Relaxed point defects in GaGeO3 (P-31m)

Each is one defect in a periodic cell, named by the atoms that it adds and removes. Nearby atoms may have rearranged, and its site needn't be the most stable one. Unless it was free, the lattice is the bulk crystal's, which may come from another functional.

Fe in place of one Ge atom (FeGa16Ge15O48, charge -3, atomic moments summing to 0.9 μB), loosely relaxed in r2SCAN:
80
Lattice="-4.956 -8.5841 0 -9.912 0 0 0 0 -11.69" pbc="T T T"
O -10.834 -1.619 -10.664
O -8.031 -0.019 -10.655
O -10.727 -7.107 -10.601
O -5.92 -6.93 -10.637
O -13.219 -5.732 -10.605
O -8.32 -5.733 -10.607
O -10.707 -4.328 -10.603
O -5.744 -4.25 -10.606
O -8.257 -2.869 -10.62
O -3.348 -2.849 -10.6
O -5.762 -1.48 -10.605
O -3.301 -0.003 -10.61
Fe -4.954 -8.577 -10.378
Ge -12.385 -4.285 -9.98
Ge -7.424 -4.313 -9.987
Ge -4.968 -0.002 -9.982
Ge -4.956 -8.579 -7.813
Ge -12.394 -4.3 -7.565
Ge -7.436 -4.288 -7.567
Ge -4.948 -0.001 -7.566
O -14.027 -7.13 -6.908
O -9.065 -7.124 -6.94
O -11.548 -5.758 -6.94
O -6.598 -5.739 -6.929
O -9.121 -4.288 -6.943
O -4.166 -4.296 -6.939
O -6.593 -2.828 -6.943
O -1.644 -2.847 -6.933
O -4.107 -1.461 -6.941
O -9.075 -1.45 -6.911
O -6.624 0.001 -6.932
O -1.677 0 -6.909
Ga -9.911 -5.722 -5.858
Ga -4.956 -2.861 -5.858
Ga -12.439 -7.181 -5.832
Ga -7.384 -7.184 -5.834
Ga -4.954 -5.78 -5.832
Ga -9.91 -2.803 -5.838
Ga -7.485 -1.403 -5.838
Ga -2.428 -1.401 -5.834
O -10.762 -7.117 -4.754
O -8.279 -5.761 -4.757
O -10.695 -4.288 -4.757
O -5.739 -4.294 -4.756
O -3.322 -2.822 -4.754
O -5.806 -1.465 -4.758
O -5.794 -7.133 -4.707
O -13.221 -5.733 -4.744
O -8.267 -2.848 -4.748
O -10.749 -1.452 -4.707
O -8.235 -0.001 -4.707
O -3.291 0 -4.746
Ge -7.428 -4.302 -4.142
Ge -2.47 -4.279 -4.137
Ge -4.97 0 -4.139
Ge -9.91 -0.001 -3.856
Ge -12.407 -4.324 -1.743
Ge -7.453 -4.26 -1.748
Ge -4.92 -0.002 -1.745
O -13.939 -6.978 -1.188
O -6.617 -5.708 -1.161
O -1.66 -2.874 -1.152
O -8.985 -1.606 -1.199
O -6.592 0.001 -1.156
O -1.853 -0.001 -1.191
O -9.078 -7.105 -1.122
O -11.526 -5.758 -1.123
O -9.138 -4.309 -1.132
O -4.175 -4.276 -1.119
O -6.567 -2.827 -1.132
O -4.118 -1.483 -1.127
Ge -9.91 -0.002 -1.116
Ga -12.375 -7.163 -0.016
Ga -7.44 -7.136 -0.021
Ga -9.916 -5.722 -0.021
Ga -4.972 -5.713 -0.018
Ga -9.917 -2.875 -0.024
Ga -4.953 -2.86 -0.021
Ga -7.418 -1.435 -0.025
Ga -2.48 -1.445 -0.018

Fe in place of one Ge atom (FeGa16Ge15O48, charge -1, atomic moments summing to 4.7 μB), loosely relaxed in r2SCAN:
80
Lattice="-4.956 -8.5841 0 -9.912 0 0 0 0 -11.69" pbc="T T T"
O -13.102 -8.579 -10.625
O -8.238 -8.58 -10.613
O -10.738 -7.114 -10.603
O -5.843 -7.048 -10.622
O -8.293 -5.733 -10.605
O -3.319 -5.74 -10.613
O -10.712 -4.308 -10.606
O -5.756 -4.269 -10.605
O -8.276 -2.835 -10.609
O -3.338 -2.842 -10.603
O -5.781 -1.46 -10.606
O -0.888 -1.528 -10.625
Fe -4.959 -8.58 -10.078
Ge -9.912 -8.58 -9.977
Ge -7.437 -4.287 -9.976
Ge -2.481 -4.29 -9.977
Ge -12.386 -4.295 -7.562
Ge -7.43 -4.296 -7.563
Ge -9.909 -0.003 -7.625
Ge -4.953 -0.004 -7.562
O -14.026 -7.138 -6.86
O -9.066 -7.13 -6.935
O -11.544 -5.756 -6.937
O -6.591 -5.75 -6.926
O -9.114 -4.296 -6.935
O -4.158 -4.296 -6.934
O -11.546 -2.843 -6.924
O -6.588 -2.837 -6.934
O -9.071 -1.454 -6.863
O -4.109 -1.464 -6.937
O -6.631 -0.004 -6.924
O -1.671 -0.004 -6.861
Ga -12.397 -7.162 -5.831
Ga -7.421 -7.165 -5.832
Ga -9.908 -5.727 -5.845
Ga -4.95 -5.738 -5.831
Ga -9.905 -2.853 -5.831
Ga -4.952 -2.866 -5.845
Ga -7.442 -1.431 -5.831
Ga -2.465 -1.427 -5.831
O -10.753 -7.124 -4.745
O -5.805 -7.11 -4.696
O -8.274 -5.758 -4.744
O -13.222 -5.745 -4.733
O -10.698 -4.297 -4.744
O -5.742 -4.296 -4.744
O -8.267 -2.846 -4.732
O -3.319 -2.832 -4.745
O -10.759 -1.48 -4.696
O -5.795 -1.467 -4.745
O -8.205 -0.005 -4.695
O -3.279 -0.004 -4.733
Ge -12.383 -4.288 -4.118
Ge -7.427 -4.302 -4.117
Ge -9.909 -0.003 -4.118
Ge -4.961 -0.003 -4.118
Ge -9.898 -8.581 -1.732
Ge -4.958 -8.581 -1.722
Ge -7.444 -4.275 -1.732
Ge -2.487 -4.303 -1.732
O -11.579 -8.579 -1.125
O -6.648 -8.579 -1.11
O -9.062 -7.116 -1.112
O -4.114 -7.116 -1.11
O -11.549 -5.76 -1.112
O -6.603 -5.731 -1.123
O -9.13 -4.281 -1.111
O -4.174 -4.294 -1.112
O -6.595 -2.818 -1.111
O -1.649 -2.846 -1.125
O -9.068 -1.461 -1.108
O -4.105 -1.462 -1.112
Ga -12.388 -7.161 -0.002
Ga -7.428 -7.139 -0.002
Ga -9.914 -5.719 -0.019
Ga -4.971 -5.721 -0.002
Ga -9.928 -2.855 -0.002
Ga -4.958 -2.858 -0.019
Ga -7.432 -1.414 -0.002
Ga -2.473 -1.436 -0.002

Fe in place of one Ge atom (FeGa16Ge15O48, charge +1, atomic moments summing to 2.9 μB), loosely relaxed in r2SCAN:
80
Lattice="-4.956 -8.5841 0 -9.912 0 0 0 0 -11.69" pbc="T T T"
Ga -7.474 -7.14 -11.687
Ga -4.959 -5.698 -11.685
O -10.77 -7.13 -10.588
O -13.238 -5.765 -10.588
O -8.298 -5.749 -10.594
O -10.709 -4.277 -10.595
O -5.741 -4.297 -10.588
O -8.264 -2.852 -10.605
O -3.299 -2.823 -10.589
O -5.786 -1.469 -10.597
O -3.28 0 -10.599
O -10.685 -1.392 -10.502
O -8.2 -0.081 -10.471
O -5.88 -7.091 -10.449
Fe -4.927 -8.508 -10.09
Ge -12.393 -4.3 -9.958
Ge -7.432 -4.305 -9.96
Ge -4.96 -0.006 -9.958
Ge -7.434 -4.293 -7.569
Ge -2.48 -4.296 -7.567
Ge -4.954 -0.001 -7.569
Ge -0.001 -0.002 -7.556
O -14.023 -7.123 -6.993
O -1.636 -2.835 -6.952
O -9.069 -1.462 -6.995
O -1.688 -0.002 -6.993
O -9.07 -7.125 -6.947
O -11.546 -5.754 -6.946
O -6.59 -5.754 -6.949
O -9.119 -4.293 -6.948
O -4.163 -4.292 -6.945
O -6.591 -2.834 -6.948
O -4.113 -1.462 -6.948
O -6.64 0 -6.949
Ga -12.379 -7.154 -5.859
Ga -7.439 -7.145 -5.861
Ga -4.961 -5.714 -5.859
Ga -9.916 -2.87 -5.863
Ga -7.424 -1.431 -5.863
Ga -2.483 -1.44 -5.861
Ga -9.911 -5.723 -5.847
Ga -4.957 -2.861 -5.847
O -10.752 -7.127 -4.753
O -5.794 -7.132 -4.777
O -3.324 -5.759 -4.762
O -8.275 -5.748 -4.756
O -10.708 -4.293 -4.755
O -5.752 -4.291 -4.754
O -8.282 -2.824 -4.767
O -3.32 -2.835 -4.754
O -10.749 -1.452 -4.78
O -5.795 -1.456 -4.757
O -8.236 -0.001 -4.779
O -3.261 -0.001 -4.765
Ge -7.438 -4.286 -4.137
Ge -2.479 -4.294 -4.135
Ge -4.95 -0.001 -4.135
Ge 0 -0.001 -4.14
Ge -7.429 -4.303 -1.733
Ge -2.464 -4.268 -1.724
Ge -9.914 -0.012 -1.711
Ge -4.971 -0.002 -1.732
O -9.091 -7.128 -1.096
O -6.587 -5.764 -1.079
O -11.553 -5.739 -1.094
O -9.115 -4.3 -1.106
O -4.144 -4.289 -1.088
O -6.577 -2.85 -1.102
O -1.618 -2.804 -1.067
O -9.067 -1.453 -1.054
O -4.119 -1.457 -1.104
O -6.659 -0.004 -1.079
O -6.62 -8.577 -1.029
O -4.14 -7.167 -0.987
Ga -12.373 -7.142 0
Ga -9.923 -5.717 -0.004
Ga -9.884 -2.88 0.001
Ga -4.943 -2.863 -0.003
Ga -7.407 -1.467 -0.002
Ga -2.502 -1.418 0

Co in place of one Ge atom (CoGa16Ge15O48, charge -1, atomic moments summing to 3.8 μB), loosely relaxed in r2SCAN:
80
Lattice="-4.956 -8.5841 0 -9.912 0 0 0 0 -11.69" pbc="T T T"
Ga -12.379 -7.156 -11.682
Ga -7.422 -7.146 -11.682
Ga -4.969 -5.744 -11.677
Ga -9.925 -2.841 -11.679
Ga -7.424 -1.424 -11.681
Ga -2.469 -1.437 -11.686
O -13.084 -8.581 -10.601
O -10.731 -7.114 -10.598
O -5.84 -7.084 -10.611
O -13.225 -5.741 -10.606
O -8.29 -5.739 -10.602
O -10.707 -4.301 -10.601
O -5.75 -4.282 -10.6
O -8.27 -2.839 -10.603
O -3.336 -2.843 -10.601
O -5.774 -1.466 -10.6
O -0.889 -1.502 -10.613
O -3.279 0 -10.608
Co -9.86 -0.007 -10.071
Ge -9.907 -8.583 -9.973
Ge -7.432 -4.294 -9.975
Ge -2.477 -4.288 -9.975
Ge -9.909 0 -7.654
Ge -7.437 -4.292 -7.566
Ge -2.48 -4.293 -7.566
Ge -4.957 -0.001 -7.565
O -9.073 -7.125 -6.937
O -4.121 -7.136 -6.879
O -11.55 -5.752 -6.938
O -6.597 -5.746 -6.93
O -9.121 -4.293 -6.938
O -4.165 -4.292 -6.938
O -6.595 -2.833 -6.937
O -1.642 -2.839 -6.93
O -4.116 -1.461 -6.938
O -9.077 -1.449 -6.879
O -6.636 0 -6.93
O -1.671 0 -6.887
Ga -12.406 -7.158 -5.84
Ga -7.425 -7.163 -5.843
Ga -9.915 -5.723 -5.844
Ga -4.956 -5.737 -5.841
Ga -4.959 -2.862 -5.844
Ga -9.912 -2.848 -5.841
Ga -7.45 -1.426 -5.84
Ga -2.469 -1.421 -5.843
O -10.76 -7.122 -4.746
O -5.81 -7.112 -4.707
O -8.279 -5.755 -4.748
O -3.318 -5.742 -4.739
O -10.705 -4.291 -4.749
O -5.749 -4.294 -4.749
O -8.275 -2.842 -4.738
O -3.324 -2.828 -4.748
O -5.803 -1.461 -4.747
O -0.853 -1.472 -4.707
O -8.213 -0.001 -4.706
O -3.283 -0.001 -4.742
Ge -7.433 -4.298 -4.119
Ge -2.477 -4.286 -4.119
Ge -4.964 0 -4.119
Ge -0.002 0 -4.118
Ge -9.896 -8.583 -1.726
Ge -4.955 -8.583 -1.716
Ge -7.441 -4.282 -1.727
Ge -2.486 -4.302 -1.727
O -11.576 -8.583 -1.109
O -14.012 -7.126 -1.103
O -9.059 -7.119 -1.107
O -11.543 -5.758 -1.11
O -6.599 -5.737 -1.117
O -9.127 -4.275 -1.102
O -4.172 -4.308 -1.102
O -6.589 -2.825 -1.108
O -1.644 -2.847 -1.119
O -9.056 -1.457 -1.102
O -4.104 -1.466 -1.11
O -1.691 0 -1.109
Ga -9.909 -5.716 -0.017
Ga -4.954 -2.867 -0.018

Co in place of one Ge atom (CoGa16Ge15O48, charge +1, atomic moments summing to 3.8 μB), loosely relaxed in r2SCAN:
80
Lattice="-4.956 -8.5841 0 -9.912 0 0 0 0 -11.69" pbc="T T T"
Ga -12.372 -7.133 -11.685
Ga -7.458 -7.148 -11.685
Ga -4.947 -5.698 -11.685
Ga -9.904 -2.885 -11.683
Ga -7.416 -1.449 -11.683
Ga -2.503 -1.435 -11.685
O -10.754 -7.122 -10.589
O -8.276 -5.752 -10.588
O -3.319 -5.75 -10.595
O -10.704 -4.293 -10.59
O -5.747 -4.292 -10.588
O -8.276 -2.831 -10.59
O -3.321 -2.831 -10.589
O -5.796 -1.459 -10.591
O -3.271 0.001 -10.594
O -13.169 -8.582 -10.518
O -5.8 -7.119 -10.524
O -0.85 -1.469 -10.519
Co -9.909 -0.003 -10.07
Ge -9.91 -8.583 -9.965
Ge -7.434 -4.29 -9.965
Ge -2.478 -4.293 -9.965
Ge -7.434 -4.291 -7.569
Ge -2.478 -4.294 -7.57
Ge -4.953 -0.001 -7.57
Ge -9.911 0 -7.499
O -4.107 -7.115 -7.007
O -9.063 -1.47 -7.009
O -1.696 0 -7.009
O -9.07 -7.125 -6.943
O -11.546 -5.752 -6.943
O -6.59 -5.753 -6.949
O -9.118 -4.293 -6.943
O -4.162 -4.291 -6.942
O -6.59 -2.834 -6.943
O -1.635 -2.833 -6.947
O -4.113 -1.461 -6.944
O -6.64 0 -6.947
Ga -12.371 -7.152 -5.854
Ga -7.444 -7.138 -5.856
Ga -4.964 -5.706 -5.854
Ga -9.919 -2.878 -5.856
Ga -7.415 -1.433 -5.855
Ga -2.488 -1.446 -5.856
Ga -9.912 -5.723 -5.843
Ga -4.956 -2.862 -5.843
O -5.79 -7.139 -4.794
O -3.328 -5.764 -4.766
O -8.275 -5.744 -4.751
O -10.711 -4.295 -4.751
O -5.755 -4.289 -4.75
O -8.283 -2.82 -4.766
O -3.32 -2.839 -4.75
O -5.792 -1.455 -4.751
O -10.744 -1.444 -4.795
O -8.245 -0.001 -4.794
O -3.256 0 -4.767
O -10.748 -7.128 -4.75
Ge -7.439 -4.282 -4.127
Ge -2.483 -4.301 -4.127
Ge -4.945 0 -4.127
Ge 0 0 -4.127
Ge -12.383 -4.282 -1.721
Ge -7.428 -4.301 -1.721
Ge -9.911 0 -1.701
Ge -4.966 0 -1.721
O -9.078 -7.127 -1.097
O -6.583 -5.764 -1.082
O -11.543 -5.743 -1.099
O -9.112 -4.298 -1.095
O -4.155 -4.285 -1.097
O -6.589 -2.841 -1.095
O -1.627 -2.818 -1.084
O -4.12 -1.458 -1.099
O -6.656 0.001 -1.083
O -6.623 -8.583 -1.039
O -4.122 -7.14 -1.039
O -9.077 -1.444 -1.036
Ga -9.911 -5.723 -0.002
Ga -4.955 -2.862 -0.002

Co in place of one Ge atom (CoGa16Ge15O48, charge +3, atomic moments summing to 1.8 μB), loosely relaxed in r2SCAN:
80
Lattice="-4.956 -8.5841 0 -9.912 0 0 0 0 -11.69" pbc="T T T"
O -10.777 -7.128 -10.595
O -8.26 -5.769 -10.594
O -13.227 -5.746 -10.608
O -10.703 -4.275 -10.602
O -5.737 -4.313 -10.592
O -8.271 -2.839 -10.61
O -3.304 -2.816 -10.597
O -5.814 -1.451 -10.601
O -3.276 0 -10.605
O -5.762 -7.189 -10.383
O -10.72 -1.421 -10.372
O -8.282 -0.012 -10.373
Ge -9.917 -8.583 -9.971
Co -4.959 -8.579 -10.028
Ge -7.43 -4.297 -9.953
Ge -2.475 -4.287 -9.971
Ge -12.387 -4.294 -7.555
Ge -7.436 -4.287 -7.574
Ge -4.953 -0.003 -7.557
Ge -4.958 -8.579 -7.467
O -6.66 -8.581 -7.024
O -4.105 -7.106 -7.023
O -6.592 -5.75 -6.962
O -9.122 -4.289 -6.953
O -6.593 -2.83 -6.953
O -9.062 -1.469 -7.028
O -6.638 0.001 -6.951
O -9.073 -7.128 -6.95
O -11.546 -5.752 -6.946
O -4.158 -4.29 -6.948
O -1.638 -2.834 -6.947
O -4.112 -1.462 -6.949
Ga -12.377 -7.154 -5.861
Ga -7.44 -7.132 -5.863
Ga -9.904 -5.719 -5.854
Ga -4.972 -5.707 -5.864
Ga -9.911 -2.873 -5.862
Ga -4.965 -2.863 -5.854
Ga -7.421 -1.437 -5.862
Ga -2.483 -1.439 -5.861
O -8.215 -8.581 -4.771
O -10.75 -7.123 -4.76
O -5.789 -7.14 -4.798
O -3.328 -5.761 -4.77
O -8.277 -5.746 -4.76
O -10.712 -4.295 -4.758
O -5.751 -4.288 -4.76
O -8.283 -2.821 -4.767
O -3.324 -2.835 -4.759
O -5.791 -1.452 -4.76
O -10.744 -1.444 -4.799
O -8.244 -0.001 -4.8
Ge -9.905 -8.581 -4.155
Ge -2.484 -4.296 -4.161
Ge -7.437 -4.287 -4.15
Ge 0 0.001 -4.144
Ge -4.957 -8.581 -1.704
Ge -12.362 -4.26 -1.73
Ge -7.412 -4.327 -1.746
Ge -4.995 -0.007 -1.736
O -9.109 -7.135 -1.111
O -6.569 -5.789 -1.064
O -11.541 -5.728 -1.106
O -9.095 -4.32 -1.105
O -4.134 -4.263 -1.113
O -6.577 -2.868 -1.105
O -11.521 -2.794 -1.073
O -4.134 -1.452 -1.105
O -6.685 -0.003 -1.072
O -6.597 -8.576 -0.97
O -4.141 -7.158 -0.97
O -9.09 -1.421 -0.977
Ga -7.502 -7.15 -0.034
Ga -12.369 -7.115 -0.021
Ga -9.908 -5.723 -0.003
Ga -4.925 -5.664 -0.033
Ga -9.876 -2.912 -0.03
Ga -4.956 -2.861 -0.003
Ga -7.405 -1.488 -0.033
Ga -2.52 -1.426 -0.02

Co in place of one Ge atom (CoGa16Ge15O48, charge -3, atomic moments summing to 2 μB), loosely relaxed in r2SCAN:
80
Lattice="-4.956 -8.5841 0 -9.912 0 0 0 0 -11.69" pbc="T T T"
Ga -12.395 -7.184 -11.67
Ga -7.403 -7.143 -11.672
Ga -4.978 -5.743 -11.672
Ga -9.932 -2.842 -11.67
Ga -7.438 -1.402 -11.671
Ga -2.447 -1.44 -11.67
O -10.723 -7.107 -10.607
O -5.862 -7.012 -10.624
O -13.223 -5.739 -10.612
O -8.306 -5.737 -10.609
O -10.703 -4.327 -10.609
O -5.744 -4.258 -10.609
O -3.349 -2.85 -10.607
O -8.266 -2.848 -10.611
O -10.818 -1.575 -10.623
O -5.766 -1.477 -10.61
O -8.092 -0.001 -10.623
O -3.284 0 -10.612
Co -4.955 -8.583 -10.008
Ge -12.383 -4.286 -9.986
Ge -7.426 -4.303 -9.987
Ge -4.962 -0.002 -9.987
Ge -4.957 -8.583 -7.711
Ge -9.913 -8.582 -7.571
Ge -7.436 -4.29 -7.571
Ge -2.479 -4.291 -7.572
O -6.619 -8.583 -6.852
O -9.068 -7.122 -6.935
O -4.125 -7.143 -6.852
O -11.548 -5.754 -6.936
O -6.595 -5.746 -6.922
O -9.125 -4.291 -6.937
O -4.166 -4.293 -6.936
O -6.589 -2.828 -6.936
O -1.639 -2.837 -6.92
O -4.111 -1.461 -6.936
O -9.082 -1.439 -6.853
O -6.636 0.001 -6.92
Ga -12.41 -7.16 -5.836
Ga -7.419 -7.166 -5.836
Ga -9.912 -5.723 -5.845
Ga -4.952 -5.742 -5.836
Ga -4.956 -2.862 -5.845
Ga -9.907 -2.842 -5.837
Ga -7.454 -1.426 -5.837
Ga -2.463 -1.417 -5.836
O -10.761 -7.118 -4.744
O -5.81 -7.105 -4.688
O -8.281 -5.764 -4.749
O -13.226 -5.742 -4.734
O -10.694 -4.291 -4.746
O -5.735 -4.294 -4.75
O -8.271 -2.843 -4.738
O -3.323 -2.823 -4.744
O -5.805 -1.469 -4.746
O -0.855 -1.48 -4.688
O -8.202 0.001 -4.688
O -3.282 -0.001 -4.734
Ge -12.383 -4.284 -4.118
Ge -7.427 -4.304 -4.119
Ge -9.911 -0.002 -4.105
Ge -4.967 -0.002 -4.118
Ge -9.878 -8.582 -1.718
Ge -4.956 -8.582 -1.689
Ge -7.451 -4.26 -1.717
Ge -2.494 -4.319 -1.718
O -11.562 -8.582 -1.14
O -14.014 -7.108 -1.124
O -9.04 -7.11 -1.115
O -11.55 -5.782 -1.116
O -6.608 -5.72 -1.135
O -9.147 -4.273 -1.111
O -4.188 -4.308 -1.115
O -1.652 -2.861 -1.14
O -6.592 -2.798 -1.112
O -9.059 -1.473 -1.124
O -4.083 -1.471 -1.116
O -1.703 0 -1.124
Ga -9.911 -5.722 -0.031
Ga -4.955 -2.861 -0.031

Co in place of one Ge atom (CoGa16Ge15O48, charge -2, atomic moments summing to 2.9 μB), loosely relaxed in r2SCAN:
80
Lattice="-4.956 -8.5841 0 -9.912 0 0 0 0 -11.69" pbc="T T T"
Ga -12.394 -7.185 -11.675
Ga -7.401 -7.145 -11.673
Ga -4.977 -5.746 -11.673
Ga -9.933 -2.841 -11.675
Ga -7.439 -1.401 -11.675
Ga -2.446 -1.441 -11.675
O -10.72 -7.11 -10.607
O -5.863 -7.011 -10.627
O -13.221 -5.737 -10.612
O -8.303 -5.73 -10.608
O -10.708 -4.329 -10.608
O -5.751 -4.257 -10.607
O -3.349 -2.854 -10.607
O -8.266 -2.848 -10.611
O -10.819 -1.575 -10.631
O -5.762 -1.473 -10.609
O -8.092 -0.001 -10.63
O -3.287 -0.001 -10.611
Ge -12.385 -4.287 -9.987
Ge -7.429 -4.298 -9.988
Co -9.91 -0.002 -10.011
Ge -4.961 0 -9.988
Ge -4.957 -8.582 -7.709
Ge -7.434 -4.292 -7.574
Ge -2.478 -4.291 -7.575
Ge -4.957 0.001 -7.575
O -11.586 -8.583 -6.919
O -9.074 -7.126 -6.932
O -11.548 -5.747 -6.933
O -6.597 -5.742 -6.918
O -9.116 -4.292 -6.933
O -4.159 -4.289 -6.932
O -6.593 -2.836 -6.933
O -1.642 -2.842 -6.919
O -4.117 -1.457 -6.933
O -6.621 -8.583 -6.848
O -4.125 -7.142 -6.848
O -9.081 -1.44 -6.849
Ga -12.411 -7.158 -5.834
Ga -7.419 -7.167 -5.833
Ga -9.912 -5.721 -5.841
Ga -4.951 -5.742 -5.833
Ga -4.957 -2.86 -5.841
Ga -9.907 -2.839 -5.835
Ga -7.456 -1.424 -5.835
Ga -2.463 -1.415 -5.834
O -13.164 -8.583 -4.688
O -10.761 -7.119 -4.743
O -5.81 -7.106 -4.686
O -8.278 -5.756 -4.744
O -3.313 -5.736 -4.733
O -10.701 -4.288 -4.745
O -5.744 -4.293 -4.745
O -8.27 -2.845 -4.732
O -3.322 -2.825 -4.743
O -5.804 -1.461 -4.745
O -0.853 -1.475 -4.688
O -3.288 0.001 -4.733
Ge -9.922 -8.583 -4.111
Ge -7.43 -4.299 -4.11
Ge -2.474 -4.282 -4.11
Ge 0 0.001 -4.099
Ge -12.404 -4.321 -1.722
Ge -7.447 -4.266 -1.722
Ge -9.91 -0.001 -1.692
Ge -4.921 -0.001 -1.722
O -14.016 -7.112 -1.129
O -9.041 -7.116 -1.115
O -11.549 -5.781 -1.118
O -6.607 -5.72 -1.143
O -9.138 -4.275 -1.116
O -4.182 -4.311 -1.115
O -11.565 -2.867 -1.143
O -6.594 -2.807 -1.116
O -9.059 -1.475 -1.131
O -4.084 -1.471 -1.118
O -6.6 -0.001 -1.143
O -1.699 0 -1.128
Ga -9.91 -5.723 -0.031
Ga -4.954 -2.862 -0.031

Co in place of one Ge atom (CoGa16Ge15O48, atomic moments summing to 2.9 μB), loosely relaxed in r2SCAN:
80
Lattice="-4.956 -8.5841 0 -9.912 0 0 0 0 -11.69" pbc="T T T"
Ga -12.386 -7.162 -11.66
Ga -7.452 -7.144 -11.671
Ga -4.958 -5.709 -11.668
Ga -9.918 -2.855 -11.65
Ga -7.42 -1.437 -11.665
Ga -2.457 -1.432 -11.647
O -8.231 -8.58 -10.587
O -10.745 -7.119 -10.588
O -3.321 -5.752 -10.586
O -8.293 -5.743 -10.59
O -10.706 -4.309 -10.589
O -5.746 -4.278 -10.588
O -8.268 -2.837 -10.589
O -3.327 -2.84 -10.587
O -5.778 -1.469 -10.592
O -5.847 -7.063 -10.53
O -10.761 -1.496 -10.54
O -8.165 -0.023 -10.535
Co -4.943 -8.517 -10.065
Ge -12.389 -4.294 -9.971
Ge -7.432 -4.294 -9.973
Ge -4.956 -0.001 -9.972
Ge -12.392 -4.297 -7.571
Ge -7.435 -4.293 -7.569
Ge -4.954 -0.002 -7.571
Ge -0.003 -0.003 -7.597
O -4.117 -7.131 -6.981
O -9.072 -1.458 -6.988
O -1.684 -0.002 -6.984
O -9.071 -7.126 -6.943
O -11.546 -5.755 -6.945
O -6.592 -5.753 -6.948
O -9.121 -4.295 -6.946
O -4.164 -4.293 -6.943
O -6.59 -2.835 -6.945
O -1.638 -2.838 -6.946
O -4.115 -1.464 -6.945
O -6.639 -0.001 -6.947
Ga -12.385 -7.158 -5.861
Ga -7.436 -7.149 -5.861
Ga -4.961 -5.721 -5.86
Ga -9.917 -2.867 -5.863
Ga -7.429 -1.43 -5.863
Ga -2.48 -1.439 -5.861
Ga -9.913 -5.725 -5.842
Ga -4.957 -2.864 -5.841
O -10.753 -7.13 -4.752
O -5.797 -7.131 -4.772
O -3.325 -5.761 -4.767
O -8.275 -5.749 -4.753
O -10.71 -4.294 -4.755
O -5.754 -4.294 -4.752
O -8.282 -2.826 -4.77
O -3.319 -2.838 -4.753
O -10.75 -1.454 -4.776
O -5.797 -1.457 -4.754
O -8.234 -0.003 -4.775
O -3.263 -0.002 -4.768
Ge -12.393 -4.3 -4.123
Ge -7.44 -4.286 -4.128
Ge -4.949 -0.003 -4.124
Ge 0 -0.001 -4.129
Ge -12.385 -4.291 -1.715
Ge -7.437 -4.288 -1.711
Ge -9.911 -0.004 -1.699
Ge -4.951 -0.005 -1.713
O -6.63 -8.573 -1.059
O -9.07 -7.122 -1.102
O -11.555 -5.759 -1.096
O -6.593 -5.749 -1.086
O -9.122 -4.281 -1.092
O -4.161 -4.296 -1.099
O -11.544 -2.832 -1.092
O -6.586 -2.829 -1.099
O -9.064 -1.455 -1.067
O -4.094 -1.455 -1.091
O -6.638 -0.003 -1.091
O -4.124 -7.136 -1.047
Ga -9.918 -5.719 -0.013
Ga -4.945 -2.858 -0.013

Co in place of one Ge atom (CoGa16Ge15O48, charge +2, atomic moments summing to 4.7 μB), loosely relaxed in r2SCAN:
80
Lattice="-4.956 -8.5841 0 -9.912 0 0 0 0 -11.69" pbc="T T T"
Ga -12.379 -7.141 -11.682
Ga -7.451 -7.145 -11.685
Ga -4.955 -5.705 -11.684
Ga -9.899 -2.879 -11.679
Ga -7.422 -1.449 -11.68
Ga -2.495 -1.43 -11.682
O -8.233 -8.583 -10.595
O -10.755 -7.12 -10.587
O -8.273 -5.753 -10.589
O -3.316 -5.744 -10.599
O -10.707 -4.294 -10.59
O -5.744 -4.294 -10.588
O -8.274 -2.834 -10.588
O -3.321 -2.831 -10.59
O -5.795 -1.457 -10.587
O -13.167 -8.582 -10.516
O -5.799 -7.124 -10.521
O -0.853 -1.473 -10.518
Co -9.908 -0.008 -10.07
Ge -9.912 -8.581 -9.973
Ge -7.433 -4.292 -9.964
Ge -2.48 -4.291 -9.976
Ge -12.389 -4.296 -7.556
Ge -7.435 -4.29 -7.568
Ge -4.951 -0.002 -7.559
Ge -4.955 -8.582 -7.499
O -6.653 -8.583 -7.009
O -4.106 -7.112 -7.008
O -9.063 -1.468 -7.011
O -9.071 -7.127 -6.945
O -11.545 -5.751 -6.943
O -6.592 -5.751 -6.95
O -9.121 -4.293 -6.944
O -4.16 -4.29 -6.942
O -6.592 -2.833 -6.943
O -1.638 -2.837 -6.946
O -4.113 -1.463 -6.946
O -6.637 0.001 -6.949
Ga -12.377 -7.156 -5.857
Ga -7.438 -7.137 -5.856
Ga -4.969 -5.711 -5.857
Ga -9.912 -2.872 -5.858
Ga -7.421 -1.435 -5.857
Ga -2.482 -1.439 -5.858
Ga -9.904 -5.721 -5.844
Ga -4.963 -2.862 -5.844
O -10.748 -7.127 -4.754
O -5.788 -7.141 -4.796
O -13.236 -5.761 -4.769
O -8.273 -5.745 -4.753
O -10.714 -4.295 -4.753
O -5.753 -4.29 -4.753
O -8.281 -2.822 -4.768
O -3.32 -2.839 -4.753
O -5.789 -1.451 -4.755
O -10.745 -1.446 -4.799
O -8.242 -0.001 -4.798
O -3.26 0 -4.77
Ge -9.901 -8.582 -4.135
Ge -7.438 -4.283 -4.127
Ge -2.485 -4.299 -4.143
Ge -9.911 -0.002 -4.128
Ge -12.382 -4.285 -1.708
Ge -7.429 -4.299 -1.722
Ge -4.965 -0.002 -1.715
Ge 0.001 0.001 -1.7
O -9.08 -7.131 -1.093
O -6.586 -5.76 -1.082
O -11.544 -5.744 -1.094
O -9.113 -4.296 -1.091
O -4.153 -4.285 -1.095
O -6.591 -2.841 -1.09
O -1.63 -2.823 -1.081
O -4.121 -1.458 -1.093
O -6.65 -0.001 -1.079
O -6.625 -8.582 -1.038
O -4.121 -7.137 -1.037
O -9.078 -1.443 -1.034
Ga -9.904 -5.722 0
Ga -4.961 -2.862 -0.001
